Relaxed crystal structures

TaV2 (Fd-3m), relaxed in r2SCAN+rVV10:
{"group": "Fd-3m", "origin": 2, "cell": {"a": 7.081}, "sites": [["Ta", "8a", 0.125, 0.125, 0.125], ["V", "16d", 0.5, 0.5, 0.5]]}

TaCr2 (Fd-3m), relaxed in LDA:
{"group": "Fd-3m", "origin": 2, "cell": {"a": 6.8}, "sites": [["Ta", "8a", 0.125, 0.125, 0.125], ["Cr", "16d", 0.5, 0.5, 0.5]]}

TaAu2 (I4/mmm), relaxed in r2SCAN+rVV10:
{"group": "I4/mmm", "cell": {"a": 3.403, "c": 8.85}, "sites": [["Ta", "2a", 0, 0, 0], ["Au", "4e", 0, 0, 0.3312]]}

TaPd2 (Immm), relaxed in r2SCAN+rVV10:
{"group": "Immm", "cell": {"a": 2.867, "b": 8.414, "c": 3.824}, "sites": [["Ta", "2a", 0, 0, 0], ["Pd", "4g", 0, 0.3348, 0]]}

TaAu2 (P6/mmm), relaxed in r2SCAN+rVV10:
{"group": "P6/mmm", "cell": {"a": 4.626, "c": 2.737}, "sites": [["Ta", "1a", 0, 0, 0], ["Au", "2d", "1/3", "2/3", 0.5]]}

TaZn2 (Fd-3m), relaxed in r2SCAN+rVV10:
{"group": "Fd-3m", "origin": 2, "cell": {"a": 7.014}, "sites": [["Ta", "8a", 0.125, 0.125, 0.125], ["Zn", "16d", 0.5, 0.5, 0.5]]}

TaMn2 (P63/mmc), relaxed in r2SCAN+rVV10:
{"group": "P6_3/mmc", "cell": {"a": 4.942, "c": 7.954}, "sites": [["Ta", "4f", "1/3", "2/3", 0.0679], ["Mn", "2a", 0, 0, 0], ["Mn", "6h", 0.8286, 0.6572, 0.25]]}

TaAu2 (Cmcm), relaxed in r2SCAN+rVV10:
{"group": "Cmcm", "cell": {"a": 8.517, "b": 5, "c": 4.793}, "sites": [["Ta", "4c", 0, 0.1742, 0.25], ["Au", "8g", 0.3342, 0.1819, 0.25]]}

Ti2Ta (I4/mmm), relaxed in LDA:
{"group": "I4/mmm", "cell": {"a": 3.24, "c": 9.3}, "sites": [["Ta", "2a", 0, 0, 0], ["Ti", "4e", 0, 0, 0.3383]]}

Ti2Ta (P6/mmm), relaxed in r2SCAN+rVV10:
{"group": "P6/mmm", "cell": {"a": 4.715, "c": 2.727}, "sites": [["Ti", "2c", "1/3", "2/3", 0], ["Ta", "1b", 0, 0, 0.5]]}
